Relaxed surfaces of NiZr2Te4 (Pm)

Miller indices refer to the conventional cell with roughly a = 28.6 Å, b = 4.1 Å, c = 7.1 Å, beta = 90.1°. A slab's termination, or an adsorbate's site, needn't be the most stable one. Unless it was free, the lattice is the bulk crystal's, which may come from another functional.

A (001) slab (8 Ni, 32 Te and 16 Zr atoms), relaxed in RPBE with the first 20 atoms held:
56
Lattice="4.1139 0 0 0 28.4442 0 0 0 25.8685" pbc="T T F"
Ni 2.057 19.787 10.12
Ni 0 23.424 10.17
Ni 2.057 26.987 10.334
Te 0 18.567 11.126
Te 2.057 1.104 11.174
Te 0 4.74 11.207
Te 2.057 8.202 11.235
Te 0 11.632 11.22
Te 2.057 15.082 11.152
Te 2.057 22.185 11.178
Te 0 25.789 11.311
Te 0 2.468 14.57
Te 0 16.117 14.591
Te 2.057 19.645 14.557
Te 0 23.432 14.583
Te 2.057 5.951 14.68
Te 0 9.338 14.692
Te 2.057 12.727 14.667
Te 2.057 27.195 14.694
Ni 2.057 1.341 15.596
Te 0 2.531 7.476
Te 0 16.169 7.504
Te 2.057 19.701 7.482
Te 0 23.491 7.503
Te 2.057 6.008 7.593
Te 0 9.39 7.611
Te 2.057 12.78 7.587
Te 2.057 27.257 7.616
Ni 2.057 1.401 8.515
Zr 0 20.994 9.093
Zr 2.057 24.694 9.198
Zr 2.057 17.243 9.255
Zr 2.057 3.805 9.386
Zr 0 7.162 9.433
Zr 2.057 10.512 9.426
Zr 0 13.869 9.383
Zr 0 28.422 9.394
Zr 0 20.937 16.183
Zr 2.057 17.204 16.339
Zr 2.057 24.629 16.29
Zr 2.057 3.749 16.471
Zr 0 7.112 16.511
Zr 2.057 10.469 16.504
Zr 0 13.831 16.462
Zr 0 28.348 16.482
Ni 2.057 19.73 17.192
Ni 0 23.364 17.249
Ni 2.057 26.924 17.42
Te 2.057 1.046 18.249
Te 2.057 15.034 18.239
Te 0 18.515 18.22
Te 0 4.682 18.29
Te 2.057 8.147 18.315
Te 0 11.583 18.3
Te 2.057 22.125 18.272
Te 0 25.725 18.408

A (001) slab (8 Ni, 32 Te and 16 Zr atoms), relaxed in RPBE with the first 28 atoms held:
56
Lattice="4.1139 0 0 0 28.4442 0 0 0 25.8685" pbc="T T F"
Te 0 2.531 6.226
Te 2.057 19.701 6.232
Te 2.057 6.008 6.343
Te 2.057 12.78 6.337
Te 0 16.169 6.254
Te 0 23.491 6.253
Te 0 9.39 6.361
Te 2.057 27.257 6.366
Ni 2.057 1.401 7.265
Zr 0 20.994 7.843
Zr 2.057 24.694 7.948
Zr 2.057 17.243 8.005
Zr 2.057 3.805 8.136
Zr 0 13.869 8.133
Zr 0 28.422 8.144
Zr 0 7.162 8.183
Zr 2.057 10.512 8.176
Ni 2.057 19.787 8.87
Ni 0 23.424 8.92
Ni 2.057 26.987 9.084
Te 2.057 1.104 9.924
Te 2.057 15.082 9.902
Te 0 18.567 9.876
Te 2.057 22.185 9.928
Te 0 4.74 9.957
Te 2.057 8.202 9.985
Te 0 11.632 9.97
Te 0 25.789 10.061
Te 2.057 19.598 15.434
Te 0 23.428 15.446
Te 0 2.484 15.573
Te 0 16.044 15.56
Te 2.057 27.211 15.625
Te 2.057 5.952 15.771
Te 0 9.318 15.826
Te 2.057 12.677 15.753
Ni 2.057 1.334 16.593
Zr 0 20.924 17.029
Zr 2.057 24.618 17.156
Zr 2.057 17.188 17.268
Zr 0 28.327 17.436
Zr 2.057 3.708 17.516
Zr 0 13.818 17.517
Zr 0 7.074 17.626
Zr 2.057 10.448 17.634
Ni 2.057 19.723 18.056
Ni 0 23.342 18.099
Ni 2.057 26.885 18.336
Te 0 18.539 19.118
Te 2.057 22.112 19.132
Te 2.057 0.982 19.235
Te 2.057 15.08 19.244
Te 0 25.673 19.311
Te 0 4.625 19.351
Te 2.057 8.122 19.428
Te 0 11.605 19.401

A (001) slab (8 Ni, 32 Te and 16 Zr atoms), relaxed in RPBE with the first 28 atoms held:
56
Lattice="4.1139 0 0 0 28.4442 0 0 0 25.8685" pbc="T T F"
Te 0 25.725 6.211
Te 0 4.682 6.328
Te 2.057 8.147 6.303
Te 0 11.583 6.318
Te 2.057 22.125 6.347
Te 2.057 1.046 6.37
Te 2.057 15.034 6.379
Te 0 18.515 6.399
Ni 2.057 26.924 7.198
Ni 2.057 19.73 7.426
Ni 0 23.364 7.369
Zr 2.057 3.749 8.147
Zr 0 7.112 8.107
Zr 2.057 10.469 8.115
Zr 0 28.348 8.137
Zr 0 13.831 8.156
Zr 2.057 17.204 8.28
Zr 2.057 24.629 8.328
Zr 0 20.937 8.435
Ni 2.057 1.341 9.022
Te 2.057 5.951 9.938
Te 0 9.338 9.926
Te 2.057 27.195 9.925
Te 0 2.468 10.048
Te 2.057 12.727 9.952
Te 0 16.117 10.027
Te 0 23.432 10.036
Te 2.057 19.645 10.061
Te 2.057 8.237 15.402
Te 0 11.721 15.436
Te 0 4.738 15.479
Te 0 25.789 15.536
Te 2.057 1.097 15.605
Te 2.057 15.201 15.598
Te 0 18.657 15.732
Te 2.057 22.229 15.719
Ni 2.057 27.002 16.511
Ni 2.057 19.84 16.795
Ni 0 23.46 16.751
Zr 0 7.187 17.202
Zr 2.057 10.558 17.201
Zr 2.057 3.824 17.315
Zr 0 13.93 17.321
Zr 0 0.002 17.407
Zr 2.057 17.302 17.579
Zr 2.057 24.737 17.692
Zr 0 21.041 17.821
Ni 2.057 1.452 18.248
Te 0 9.429 19.009
Te 2.057 6.068 19.059
Te 2.057 12.787 19.083
Te 2.057 27.333 19.22
Te 0 2.607 19.263
Te 0 16.155 19.284
Te 2.057 19.714 19.416
Te 0 23.547 19.404

A (001) slab with H added as an adsorbate (1 H, 16 Ni, 64 Te and 32 Zr atoms), relaxed in RPBE with the first 56 atoms held:
113
Lattice="8.2278 0 0 0 28.4442 0 0 0 25.8685" pbc="T T F"
Te 0 2.531 6.226
Te 4.114 2.531 6.226
Te 2.057 19.701 6.232
Te 6.171 19.701 6.232
Te 2.057 6.008 6.343
Te 6.171 6.008 6.343
Te 2.057 12.78 6.337
Te 6.171 12.78 6.337
Te 0 16.169 6.254
Te 4.114 16.169 6.254
Te 0 23.491 6.253
Te 4.114 23.491 6.253
Te 0 9.39 6.361
Te 4.114 9.39 6.361
Te 2.057 27.257 6.366
Te 6.171 27.257 6.366
Ni 2.057 1.401 7.265
Ni 6.171 1.401 7.265
Zr 0 20.994 7.843
Zr 4.114 20.994 7.843
Zr 2.057 24.694 7.948
Zr 6.171 24.694 7.948
Zr 2.057 17.243 8.005
Zr 6.171 17.243 8.005
Zr 2.057 3.805 8.136
Zr 6.171 3.805 8.136
Zr 0 13.869 8.133
Zr 4.114 13.869 8.133
Zr 0 28.422 8.144
Zr 4.114 28.422 8.144
Zr 0 7.162 8.183
Zr 4.114 7.162 8.183
Zr 2.057 10.512 8.176
Zr 6.171 10.512 8.176
Ni 2.057 19.787 8.87
Ni 6.171 19.787 8.87
Ni 0 23.424 8.92
Ni 4.114 23.424 8.92
Ni 2.057 26.987 9.084
Ni 6.171 26.987 9.084
Te 2.057 1.104 9.924
Te 6.171 1.104 9.924
Te 2.057 15.082 9.902
Te 6.171 15.082 9.902
Te 0 18.567 9.876
Te 4.114 18.567 9.876
Te 2.057 22.185 9.928
Te 6.171 22.185 9.928
Te 0 4.74 9.957
Te 4.114 4.74 9.957
Te 2.057 8.202 9.985
Te 6.171 8.202 9.985
Te 0 11.632 9.97
Te 4.114 11.632 9.97
Te 0 25.789 10.061
Te 4.114 25.789 10.061
Te 2.056 18.896 14.832
Te 6.172 18.896 14.832
Te 0 22.766 14.922
Te 4.114 22.765 14.92
Te 0 15.283 14.983
Te 4.114 15.291 14.982
Te 0 1.822 15.311
Te 2.061 11.874 15.314
Te 6.167 11.874 15.314
Te 2.052 26.571 15.258
Te 6.176 26.571 15.258
Te 4.114 1.899 15.549
Te 0 8.532 15.6
Te 4.114 8.464 15.619
Te 2.026 5.171 15.789
Te 6.202 5.171 15.789
Ni 2.025 0.625 16.335
Ni 6.203 0.625 16.335
Zr 0 20.212 16.442
Zr 4.114 20.211 16.44
Zr 2.059 16.465 16.657
Zr 6.169 16.465 16.657
Zr 2.058 23.911 16.668
Zr 6.17 23.911 16.668
Zr 0 13.094 17.003
Zr 4.114 13.08 16.998
Zr 0 27.623 17.132
Zr 4.114 27.63 17.099
Zr 2.068 9.698 17.319
Zr 6.16 9.698 17.319
Ni 2.058 18.999 17.452
Ni 6.169 18.999 17.452
Zr 1.773 2.907 17.589
Zr 6.454 2.907 17.589
Zr 4.114 6.235 17.593
Zr 0 6.357 17.579
Ni 0 22.608 17.569
Ni 4.114 22.606 17.568
Ni 2.057 26.124 17.937
Ni 6.171 26.124 17.937
H 0 2.149 18.037
Te 0 17.823 18.513
Te 4.114 17.82 18.513
Te 2.058 21.359 18.573
Te 6.17 21.359 18.573
Te 2.056 14.424 18.686
Te 6.171 14.424 18.686
Te 0 24.881 18.87
Te 4.114 24.883 18.86
Te 2.074 0.162 18.992
Te 6.154 0.162 18.992
Te 0 11.007 18.996
Te 4.114 11.02 19.012
Te 4.114 3.836 19.245
Te 2.104 7.571 19.279
Te 6.124 7.571 19.279
Te 0 4.287 19.541

A (001) slab with H added as an adsorbate (1 H, 16 Ni, 64 Te and 32 Zr atoms), relaxed in RPBE with the first 56 atoms held:
113
Lattice="8.2278 0 0 0 28.4442 0 0 0 25.8685" pbc="T T F"
Te 0 2.531 6.226
Te 4.114 2.531 6.226
Te 2.057 19.701 6.232
Te 6.171 19.701 6.232
Te 2.057 6.008 6.343
Te 6.171 6.008 6.343
Te 2.057 12.78 6.337
Te 6.171 12.78 6.337
Te 0 16.169 6.254
Te 4.114 16.169 6.254
Te 0 23.491 6.253
Te 4.114 23.491 6.253
Te 0 9.39 6.361
Te 4.114 9.39 6.361
Te 2.057 27.257 6.366
Te 6.171 27.257 6.366
Ni 2.057 1.401 7.265
Ni 6.171 1.401 7.265
Zr 0 20.994 7.843
Zr 4.114 20.994 7.843
Zr 2.057 24.694 7.948
Zr 6.171 24.694 7.948
Zr 2.057 17.243 8.005
Zr 6.171 17.243 8.005
Zr 2.057 3.805 8.136
Zr 6.171 3.805 8.136
Zr 0 13.869 8.133
Zr 4.114 13.869 8.133
Zr 0 28.422 8.144
Zr 4.114 28.422 8.144
Zr 0 7.162 8.183
Zr 4.114 7.162 8.183
Zr 2.057 10.512 8.176
Zr 6.171 10.512 8.176
Ni 2.057 19.787 8.87
Ni 6.171 19.787 8.87
Ni 0 23.424 8.92
Ni 4.114 23.424 8.92
Ni 2.057 26.987 9.084
Ni 6.171 26.987 9.084
Te 2.057 1.104 9.924
Te 6.171 1.104 9.924
Te 2.057 15.082 9.902
Te 6.171 15.082 9.902
Te 0 18.567 9.876
Te 4.114 18.567 9.876
Te 2.057 22.185 9.928
Te 6.171 22.185 9.928
Te 0 4.74 9.957
Te 4.114 4.74 9.957
Te 2.057 8.202 9.985
Te 6.171 8.202 9.985
Te 0 11.632 9.97
Te 4.114 11.632 9.97
Te 0 25.789 10.061
Te 4.114 25.789 10.061
Te 1.994 19.948 15.327
Te 6.096 19.968 15.329
Te 4.054 16.373 15.396
Te 8.165 16.371 15.396
Te 3.97 23.825 15.467
Te 8.22 23.818 15.456
Te 2.081 27.517 15.528
Te 4.123 2.671 15.595
Te 8.224 2.668 15.598
Te 2.035 6.243 15.595
Te 6.15 6.194 15.635
Te 4.081 9.603 15.627
Te 8.192 9.606 15.628
Te 2.011 12.98 15.557
Te 6.121 12.979 15.555
Te 6.244 27.502 15.707
Ni 2.051 1.546 16.684
Ni 6.168 1.563 16.712
Zr 8.172 21.231 16.948
Zr 4.035 21.253 16.957
Zr 1.998 17.475 17.119
Zr 6.111 17.494 17.116
Zr 6.1 24.887 17.13
Zr 4.069 14.104 17.328
Zr 8.175 14.105 17.326
Zr 1.976 25.098 17.255
Zr 2.025 4.066 17.373
Zr 2.019 10.749 17.436
Zr 6.133 10.743 17.437
Zr 0.08 0.098 17.549
Zr 4.058 0.068 17.479
Zr 6.16 4.02 17.45
Zr 4.093 7.393 17.453
Zr 8.198 7.398 17.46
Ni 1.996 20.011 17.947
Ni 6.099 20.03 17.947
Ni 8.189 23.631 18.074
Ni 4 23.673 18.096
Ni 6.138 27.103 18.365
Te 4.052 18.815 18.989
Te 8.158 18.823 18.988
Te 2.006 15.365 19.07
Te 6.123 15.369 19.066
Te 1.984 22.367 19.1
Te 6.093 22.395 19.068
Ni 1.873 27.313 19.129
Te 4.082 4.946 19.242
Te 0 4.961 19.244
Te 4.076 11.901 19.213
Te 8.189 11.898 19.21
Te 6.248 1.199 19.277
Te 2.331 1.448 19.317
Te 2.032 8.436 19.252
Te 6.139 8.433 19.261
Te 8.086 25.804 19.444
Te 4.055 25.957 19.369
H 0.715 28.203 19.591

A (001) slab with H added as an adsorbate (1 H, 16 Ni, 64 Te and 32 Zr atoms), relaxed in RPBE with the first 56 atoms held:
113
Lattice="8.2278 0 0 0 28.4442 0 0 0 25.8685" pbc="T T F"
Te 0 2.531 6.226
Te 4.114 2.531 6.226
Te 2.057 19.701 6.232
Te 6.171 19.701 6.232
Te 2.057 6.008 6.343
Te 6.171 6.008 6.343
Te 2.057 12.78 6.337
Te 6.171 12.78 6.337
Te 0 16.169 6.254
Te 4.114 16.169 6.254
Te 0 23.491 6.253
Te 4.114 23.491 6.253
Te 0 9.39 6.361
Te 4.114 9.39 6.361
Te 2.057 27.257 6.366
Te 6.171 27.257 6.366
Ni 2.057 1.401 7.265
Ni 6.171 1.401 7.265
Zr 0 20.994 7.843
Zr 4.114 20.994 7.843
Zr 2.057 24.694 7.948
Zr 6.171 24.694 7.948
Zr 2.057 17.243 8.005
Zr 6.171 17.243 8.005
Zr 2.057 3.805 8.136
Zr 6.171 3.805 8.136
Zr 0 13.869 8.133
Zr 4.114 13.869 8.133
Zr 0 28.422 8.144
Zr 4.114 28.422 8.144
Zr 0 7.162 8.183
Zr 4.114 7.162 8.183
Zr 2.057 10.512 8.176
Zr 6.171 10.512 8.176
Ni 2.057 19.787 8.87
Ni 6.171 19.787 8.87
Ni 0 23.424 8.92
Ni 4.114 23.424 8.92
Ni 2.057 26.987 9.084
Ni 6.171 26.987 9.084
Te 2.057 1.104 9.924
Te 6.171 1.104 9.924
Te 2.057 15.082 9.902
Te 6.171 15.082 9.902
Te 0 18.567 9.876
Te 4.114 18.567 9.876
Te 2.057 22.185 9.928
Te 6.171 22.185 9.928
Te 0 4.74 9.957
Te 4.114 4.74 9.957
Te 2.057 8.202 9.985
Te 6.171 8.202 9.985
Te 0 11.632 9.97
Te 4.114 11.632 9.97
Te 0 25.789 10.061
Te 4.114 25.789 10.061
Te 2.058 19.914 15.235
Te 6.17 19.914 15.235
Te 4.114 16.345 15.328
Te 0 16.404 15.301
Te 0 23.731 15.268
Te 4.114 23.735 15.267
Te 0 2.767 15.403
Te 4.114 2.765 15.406
Te 4.114 9.51 15.519
Te 2.057 27.503 15.451
Te 6.171 27.503 15.451
Te 2.053 6.21 15.579
Te 6.174 6.21 15.579
Te 2.047 12.928 15.556
Te 6.18 12.928 15.556
Te 0 9.595 15.671
Ni 2.055 1.613 16.419
Ni 6.172 1.613 16.419
Zr 0 21.221 16.843
Zr 4.114 21.226 16.839
Zr 2.056 24.911 16.985
Zr 6.172 24.911 16.985
Zr 2.074 17.491 17.051
Zr 6.154 17.491 17.051
Zr 0 14.226 17.207
Zr 0 0.17 17.269
Zr 4.114 0.171 17.268
Zr 2.053 3.989 17.348
Zr 6.174 3.989 17.348
Zr 4.114 14.082 17.257
Zr 0 7.338 17.437
Zr 4.114 7.302 17.447
Zr 2.197 10.612 17.385
Zr 6.031 10.612 17.385
Ni 2.061 20.018 17.859
Ni 6.167 20.018 17.859
Ni 0 23.632 17.923
Ni 4.114 23.636 17.921
Ni 2.056 27.173 18.164
Ni 6.171 27.173 18.164
Te 0 18.827 18.906
Te 4.114 18.823 18.915
Te 0 11.862 18.984
Te 2.052 15.362 19.001
Te 6.175 15.362 19.001
Te 2.059 22.401 18.951
Te 6.169 22.401 18.951
Te 2.057 1.27 19.069
Te 6.171 1.27 19.069
Te 0 25.961 19.142
Te 4.114 25.963 19.141
Te 0 4.899 19.186
Te 4.114 4.896 19.191
Te 2.064 8.378 19.246
Te 6.163 8.378 19.246
Te 4.114 11.881 19.189
H 0 11.993 20.664

A (001) slab (16 Ni, 64 Te and 32 Zr atoms), relaxed in RPBE with the first 56 atoms held:
112
Lattice="8.2278 0 0 0 28.4442 0 0 0 25.8685" pbc="T T F"
Te 0 2.531 6.226
Te 4.114 2.531 6.226
Te 2.057 19.701 6.232
Te 6.171 19.701 6.232
Te 2.057 6.008 6.343
Te 6.171 6.008 6.343
Te 2.057 12.78 6.337
Te 6.171 12.78 6.337
Te 0 16.169 6.254
Te 4.114 16.169 6.254
Te 0 23.491 6.253
Te 4.114 23.491 6.253
Te 0 9.39 6.361
Te 4.114 9.39 6.361
Te 2.057 27.257 6.366
Te 6.171 27.257 6.366
Ni 2.057 1.401 7.265
Ni 6.171 1.401 7.265
Zr 0 20.994 7.843
Zr 4.114 20.994 7.843
Zr 2.057 24.694 7.948
Zr 6.171 24.694 7.948
Zr 2.057 17.243 8.005
Zr 6.171 17.243 8.005
Zr 2.057 3.805 8.136
Zr 6.171 3.805 8.136
Zr 0 13.869 8.133
Zr 4.114 13.869 8.133
Zr 0 28.422 8.144
Zr 4.114 28.422 8.144
Zr 0 7.162 8.183
Zr 4.114 7.162 8.183
Zr 2.057 10.512 8.176
Zr 6.171 10.512 8.176
Ni 2.057 19.787 8.87
Ni 6.171 19.787 8.87
Ni 0 23.424 8.92
Ni 4.114 23.424 8.92
Ni 2.057 26.987 9.084
Ni 6.171 26.987 9.084
Te 2.057 1.104 9.924
Te 6.171 1.104 9.924
Te 2.057 15.082 9.902
Te 6.171 15.082 9.902
Te 0 18.567 9.876
Te 4.114 18.567 9.876
Te 2.057 22.185 9.928
Te 6.171 22.185 9.928
Te 0 4.74 9.957
Te 4.114 4.74 9.957
Te 2.057 8.202 9.985
Te 6.171 8.202 9.985
Te 0 11.632 9.97
Te 4.114 11.632 9.97
Te 0 25.789 10.061
Te 4.114 25.789 10.061
Te 2.057 18.966 15.226
Te 6.171 18.966 15.226
Te 0 22.797 15.232
Te 4.114 22.797 15.232
Te 0 1.855 15.341
Te 4.114 1.854 15.344
Te 0 15.415 15.353
Te 4.114 15.414 15.355
Te 2.057 26.58 15.398
Te 6.171 26.58 15.398
Te 2.057 5.324 15.539
Te 6.171 5.324 15.539
Te 2.057 12.047 15.537
Te 6.17 12.047 15.537
Te 0 8.689 15.595
Te 4.114 8.688 15.595
Ni 2.055 0.698 16.357
Ni 6.172 0.698 16.357
Zr 0 20.291 16.821
Zr 4.114 20.291 16.819
Zr 2.057 23.987 16.942
Zr 6.17 23.987 16.942
Zr 2.056 16.549 17.065
Zr 6.172 16.549 17.065
Zr 0 27.699 17.209
Zr 4.114 27.7 17.209
Zr 2.055 3.079 17.285
Zr 6.173 3.079 17.285
Zr 0 13.177 17.307
Zr 4.114 13.18 17.309
Zr 0 6.443 17.397
Zr 4.114 6.439 17.397
Zr 2.058 9.808 17.409
Zr 6.17 9.808 17.409
Ni 2.057 19.091 17.846
Ni 6.171 19.091 17.846
Ni 0 22.715 17.886
Ni 4.114 22.714 17.887
Ni 2.057 26.257 18.113
Ni 6.17 26.257 18.113
Te 0 17.91 18.911
Te 4.114 17.908 18.909
Te 2.056 21.484 18.92
Te 6.172 21.484 18.92
Te 2.057 0.359 19.005
Te 6.17 0.359 19.005
Te 2.056 14.443 19.037
Te 6.171 14.443 19.037
Te 0 3.995 19.12
Te 4.114 3.992 19.118
Te 4.114 25.049 19.093
Te 0 25.051 19.092
Te 2.057 7.485 19.203
Te 6.17 7.485 19.203
Te 0 10.963 19.182
Te 4.114 10.963 19.183

A (001) slab with CO added as an adsorbate (1 C, 16 Ni, 1 O, 64 Te and 32 Zr atoms), relaxed in RPBE with the first 56 atoms held:
114
Lattice="8.2278 0 0 0 28.4442 0 0 0 25.8685" pbc="T T F"
Te 0 2.531 6.226
Te 4.114 2.531 6.226
Te 2.057 19.701 6.232
Te 6.171 19.701 6.232
Te 2.057 6.008 6.343
Te 6.171 6.008 6.343
Te 2.057 12.78 6.337
Te 6.171 12.78 6.337
Te 0 16.169 6.254
Te 4.114 16.169 6.254
Te 0 23.491 6.253
Te 4.114 23.491 6.253
Te 0 9.39 6.361
Te 4.114 9.39 6.361
Te 2.057 27.257 6.366
Te 6.171 27.257 6.366
Ni 2.057 1.401 7.265
Ni 6.171 1.401 7.265
Zr 0 20.994 7.843
Zr 4.114 20.994 7.843
Zr 2.057 24.694 7.948
Zr 6.171 24.694 7.948
Zr 2.057 17.243 8.005
Zr 6.171 17.243 8.005
Zr 2.057 3.805 8.136
Zr 6.171 3.805 8.136
Zr 0 13.869 8.133
Zr 4.114 13.869 8.133
Zr 0 28.422 8.144
Zr 4.114 28.422 8.144
Zr 0 7.162 8.183
Zr 4.114 7.162 8.183
Zr 2.057 10.512 8.176
Zr 6.171 10.512 8.176
Ni 2.057 19.787 8.87
Ni 6.171 19.787 8.87
Ni 0 23.424 8.92
Ni 4.114 23.424 8.92
Ni 2.057 26.987 9.084
Ni 6.171 26.987 9.084
Te 2.057 1.104 9.924
Te 6.171 1.104 9.924
Te 2.057 15.082 9.902
Te 6.171 15.082 9.902
Te 0 18.567 9.876
Te 4.114 18.567 9.876
Te 2.057 22.185 9.928
Te 6.171 22.185 9.928
Te 0 4.74 9.957
Te 4.114 4.74 9.957
Te 2.057 8.202 9.985
Te 6.171 8.202 9.985
Te 0 11.632 9.97
Te 4.114 11.632 9.97
Te 0 25.789 10.061
Te 4.114 25.789 10.061
Te 4.116 16.385 15.18
Te 8.226 16.385 15.18
Te 2.057 19.967 15.154
Te 6.171 19.995 15.151
Te 2.057 12.969 15.311
Te 6.171 12.96 15.309
Te 0.105 23.843 15.313
Te 4.009 23.843 15.313
Te 2.057 27.478 15.343
Te 4.138 2.616 15.399
Te 8.204 2.616 15.399
Te 6.171 6.111 15.443
Te 2.057 6.157 15.396
Te 0 9.551 15.387
Te 4.114 9.551 15.387
Te 6.171 27.469 15.48
Ni 2.057 1.502 16.389
Ni 6.171 1.465 16.506
Zr 0.009 21.264 16.787
Zr 4.105 21.264 16.787
Zr 2.057 17.5 16.913
Zr 6.171 17.503 16.906
Zr 6.171 24.891 16.922
Zr 0.004 14.105 17.078
Zr 4.11 14.105 17.078
Zr 2.057 3.978 17.19
Zr 4.128 7.331 17.229
Zr 8.213 7.331 17.229
Zr 2.057 10.708 17.171
Zr 6.171 10.726 17.176
Zr 2.057 25.155 17.195
Zr 6.171 3.912 17.289
Zr 0.121 0.013 17.357
Zr 3.993 0.013 17.357
Ni 2.057 20.023 17.774
Ni 6.171 20.023 17.77
Ni 0.032 23.65 17.926
Ni 4.082 23.65 17.926
Ni 6.171 27.17 18.136
Te 2.057 15.336 18.832
Te 6.171 15.347 18.824
Te 4.115 18.804 18.794
Te 8.227 18.804 18.794
Te 4.116 11.876 18.943
Te 8.226 11.876 18.943
Te 2.057 22.377 18.946
Te 6.171 22.387 18.896
Te 0.024 4.938 19.038
Te 4.09 4.938 19.038
Te 2.057 8.422 19.002
Te 6.171 8.413 19.013
Te 6.171 1.218 19.071
Te 2.057 1.362 19.07
Te 4.216 25.9 19.217
Te 8.126 25.9 19.217
Ni 2.057 27.244 19.44
C 2.057 27.33 21.246
O 2.057 27.362 22.402

A (001) slab with CO added as an adsorbate (1 C, 16 Ni, 1 O, 64 Te and 32 Zr atoms), relaxed in RPBE with the first 56 atoms held:
114
Lattice="8.2278 0 0 0 28.4442 0 0 0 25.8685" pbc="T T F"
Te 0 25.725 6.211
Te 4.114 25.725 6.211
Te 0 4.682 6.328
Te 4.114 4.682 6.328
Te 2.057 8.147 6.303
Te 6.171 8.147 6.303
Te 0 11.583 6.318
Te 4.114 11.583 6.318
Te 2.057 22.125 6.347
Te 6.171 22.125 6.347
Te 2.057 1.046 6.37
Te 6.171 1.046 6.37
Te 2.057 15.034 6.379
Te 6.171 15.034 6.379
Te 0 18.515 6.399
Te 4.114 18.515 6.399
Ni 2.057 26.924 7.198
Ni 6.171 26.924 7.198
Ni 2.057 19.73 7.426
Ni 6.171 19.73 7.426
Ni 0 23.364 7.369
Ni 4.114 23.364 7.369
Zr 2.057 3.749 8.147
Zr 6.171 3.749 8.147
Zr 0 7.112 8.107
Zr 4.114 7.112 8.107
Zr 2.057 10.469 8.115
Zr 6.171 10.469 8.115
Zr 0 28.348 8.137
Zr 4.114 28.348 8.137
Zr 0 13.831 8.156
Zr 4.114 13.831 8.156
Zr 2.057 17.204 8.28
Zr 6.171 17.204 8.28
Zr 2.057 24.629 8.328
Zr 6.171 24.629 8.328
Zr 0 20.937 8.435
Zr 4.114 20.937 8.435
Ni 2.057 1.341 9.022
Ni 6.171 1.341 9.022
Te 2.057 5.951 9.938
Te 6.171 5.951 9.938
Te 0 9.338 9.926
Te 4.114 9.338 9.926
Te 2.057 27.195 9.925
Te 6.171 27.195 9.925
Te 0 2.468 10.048
Te 4.114 2.468 10.048
Te 2.057 12.727 9.952
Te 6.171 12.727 9.952
Te 0 16.117 10.027
Te 4.114 16.117 10.027
Te 0 23.432 10.036
Te 4.114 23.432 10.036
Te 2.057 19.645 10.061
Te 6.171 19.645 10.061
Te 2.057 8.015 15.276
Te 6.171 8.023 15.292
Te 0.006 11.535 15.273
Te 4.108 11.535 15.273
Te 0.085 4.494 15.441
Te 4.029 4.494 15.441
Te 2.057 15.07 15.413
Te 6.171 15.063 15.407
Te 2.057 0.977 15.581
Te 4.117 18.588 15.576
Te 8.225 18.588 15.576
Te 4.137 25.79 15.646
Te 8.204 25.79 15.646
Te 6.171 0.965 15.715
Te 2.057 22.188 15.667
Te 6.171 22.191 15.677
Ni 2.057 26.966 16.622
Ni 2.057 19.751 16.664
Ni 6.171 19.752 16.669
Ni 4.12 23.393 16.747
Ni 8.222 23.393 16.747
Ni 6.171 26.994 16.733
Zr 2.057 10.387 17.047
Zr 6.171 10.35 17.043
Zr 6.171 3.659 17.138
Zr 0.03 6.962 17.094
Zr 4.084 6.962 17.094
Zr 4.124 13.773 17.122
Zr 8.218 13.773 17.122
Zr 2.057 3.384 17.424
Zr 2.057 17.172 17.382
Zr 6.171 17.182 17.384
Zr 0.126 0.041 17.595
Zr 3.988 0.041 17.595
Zr 0 20.928 17.726
Zr 4.113 20.928 17.726
Zr 2.057 24.618 17.7
Zr 6.171 24.663 17.758
Ni 6.171 1.337 18.333
Te 6.171 5.88 18.934
Te 4.12 9.262 18.86
Te 8.222 9.262 18.86
Te 2.057 12.635 18.894
Te 6.171 12.647 18.889
Te 2.057 5.87 18.957
Te 0.003 16.015 19.079
Te 4.11 16.015 19.079
Te 4.158 2.573 19.308
Te 8.183 2.573 19.308
Te 2.057 19.558 19.279
Te 6.171 19.551 19.28
Te 2.057 27.118 19.338
Te 6.171 27.281 19.326
Te 0.002 23.383 19.396
Te 4.112 23.383 19.396
Ni 2.057 1.193 19.751
C 2.057 1.23 21.55
O 2.057 1.25 22.707
